Relaxed crystal structures

NaZnF3 (Cmcm), relaxed in HSE06:
{"group": "Cmcm", "cell": {"a": 3.059, "b": 10.172, "c": 7.467}, "sites": [["Na", "4c", 0, 0.2555, 0.25], ["Zn", "4a", 0, 0, 0], ["F", "4c", 0, 0.9228, 0.25], ["F", "8f", 0, 0.3719, 0.5595]]}

NaMgF3 (Cmcm), relaxed in HSE06:
{"group": "Cmcm", "cell": {"a": 3.002, "b": 10.09, "c": 7.36}, "sites": [["Na", "4c", 0, 0.2568, 0.25], ["Mg", "4a", 0, 0, 0], ["F", "4c", 0, 0.9283, 0.25], ["F", "8f", 0, 0.3746, 0.5573]]}

NaPF6 (R-3), relaxed in HSE06:
{"group": "R-3", "cell": {"a": 5.398, "c": 13.609}, "sites": [["P", "3a", 0, 0, 0], ["Na", "3b", 0, 0, 0.5], ["F", "18f", 0.2062, 0.2687, 0.0683]]}

NaLi4F5 (R-3m), relaxed in HSE06:
{"group": "R-3m", "cell": {"a": 2.922, "c": 36.121}, "sites": [["Na", "3a", 0, 0, 0], ["Li", "6c", 0, 0, 0.1984], ["Li", "6c", 0, 0, 0.4049], ["F", "6c", 0, 0, 0.1033], ["F", "6c", 0, 0, 0.2934], ["F", "3b", 0, 0, 0.5]]}

NaLi4F5 (C2/m), relaxed in HSE06:
{"group": "C2/m", "cell": {"a": 9.693, "b": 2.908, "c": 7.323, "beta": 118.52}, "sites": [["Na", "2a", 0, 0, 0], ["Li", "4i", 0.1844, 0, 0.778], ["Li", "4i", 0.3964, 0, 0.5914], ["F", "4i", 0.2081, 0, 0.3153], ["F", "4i", 0.3975, 0, 0.1271], ["F", "2c", 0, 0, 0.5]]}

NaLi4F5 (I4/m), relaxed in HSE06:
{"group": "I4/m", "cell": {"a": 6.537, "c": 4.239}, "sites": [["Na", "2a", 0, 0, 0], ["Li", "8h", 0.1971, 0.4001, 0], ["F", "2b", 0, 0, 0.5], ["F", "8h", 0.3172, 0.1135, 0]]}

NaPF6 (R-3m), relaxed in HSE06:
{"group": "R-3m", "cell": {"a": 7.311, "c": 6.368}, "sites": [["P", "3a", 0, 0, 0], ["Na", "3b", 0, 0, 0.5], ["F", "18h", 0.1032, 0.8968, 0.1479]]}
